Relaxed point defects in ScAl2 (P6/mmm)

Each is one defect in a periodic cell, named by the atoms that it adds and removes. Nearby atoms may have rearranged, and its site needn't be the most stable one. Unless it was free, the lattice is the bulk crystal's, which may come from another functional.

One Sc vacancy (Al32Sc15), relaxed in r2SCAN:
47
Lattice="-6.6893 -3.8621 -6.3417 6.6893 3.8621 -6.3417 4.4595 -7.7241 6.3417" pbc="T T T"
Sc 0 0 -9.564
Al -0.002 -2.572 -7.932
Al -2.229 -1.287 -7.903
Al 2.228 -1.285 -7.932
Al 2.229 1.287 -7.903
Al -4.469 -2.58 -7.813
Al 4.469 2.58 -7.813
Sc -2.166 -3.894 -6.342
Sc 2.205 -3.82 -6.342
Sc 4.455 -0.072 -6.342
Sc 0 0 -6.342
Al 2.235 -6.44 -4.853
Al 4.46 -5.155 -4.853
Al -4.464 -5.146 -4.853
Al -4.469 -2.58 -4.871
Al 6.689 1.293 -4.853
Al 4.469 2.58 -4.871
Al -0.002 -2.572 -4.751
Al -2.229 -1.287 -4.781
Al 2.228 -1.285 -4.751
Al 2.229 1.287 -4.781
Al -2.232 -6.432 -4.7
Al 0.002 -5.154 -4.7
Al 4.463 -2.579 -4.7
Al 6.686 -1.283 -4.7
Sc 0.03 -7.775 -3.171
Sc 2.23 -3.862 -3.171
Sc 6.719 -3.913 -3.171
Sc -2.259 -3.811 -3.171
Sc 4.43 0.051 -3.171
Sc 0 0 -3.12
Al -2.226 -6.441 -1.642
Al 2.232 -6.44 -1.591
Al 4.461 -5.152 -1.591
Al -0.003 -5.145 -1.642
Al 4.457 -2.57 -1.642
Al 6.691 -1.292 -1.642
Al -2.229 -9.018 -1.489
Al -0.001 -2.569 -1.489
Al 8.924 -2.578 -1.489
Al 2.225 -1.284 -1.489
Sc 0.004 -7.653 0
Sc 2.254 -3.904 0
Sc 6.625 -3.83 0
Al 2.232 -6.44 1.591
Al 4.461 -5.152 1.591
Sc 2.23 -3.862 3.171

One Al vacancy (Al31Sc16), relaxed in r2SCAN:
47
Lattice="-6.6893 -3.8621 -6.3417 6.6893 3.8621 -6.3417 4.4595 -7.7241 6.3417" pbc="T T T"
Sc 0.001 -0.023 -9.503
Al -0.005 -2.577 -7.927
Al 2.234 -1.285 -7.927
Sc 2.21 -3.849 -6.351
Sc -2.215 -3.874 -6.342
Sc -0.002 -0.016 -6.331
Sc 4.457 0.019 -6.342
Al -2.229 -6.426 -4.756
Al 2.387 -6.346 -4.756
Al 0.046 -5.173 -4.756
Al -4.457 -5.099 -4.756
Al 4.46 -2.757 -4.756
Al -0.005 -2.577 -4.756
Al -2.272 -1.315 -4.756
Al 2.275 -1.31 -4.756
Al 6.644 -1.31 -4.756
Al 2.239 1.282 -4.756
Al 6.685 1.285 -4.756
Sc 0.005 -7.721 -3.184
Sc -2.215 -3.874 -3.171
Sc 2.21 -3.849 -3.162
Sc 6.712 -3.849 -3.156
Sc -0.002 -0.016 -3.182
Sc 4.457 0.019 -3.171
Sc 8.905 0.006 -3.182
Al -2.226 -9.009 -1.703
Al 2.227 -9.008 -1.584
Al 2.249 -6.426 -1.644
Al 6.675 -6.43 -1.637
Al 0.001 -5.153 -1.584
Al 8.916 -5.146 -1.586
Al -0.005 -2.577 -1.585
Al 4.458 -2.591 -1.637
Al 2.234 -1.285 -1.585
Al 6.691 -1.291 -1.586
Al -0.014 -10.292 -1.534
Al -2.231 -6.453 -1.534
Al 4.463 -5.147 -1.468
Al 8.938 -2.564 -1.527
Sc 0.023 -7.711 -0.014
Sc 2.215 -3.856 0.011
Sc 6.694 -3.859 0.013
Sc 0.001 -0.023 -0.009
Al -0.158 -10.207 1.585
Al 2.219 -6.443 1.585
Al 4.458 -5.15 1.585
Al 8.922 -5.098 1.585
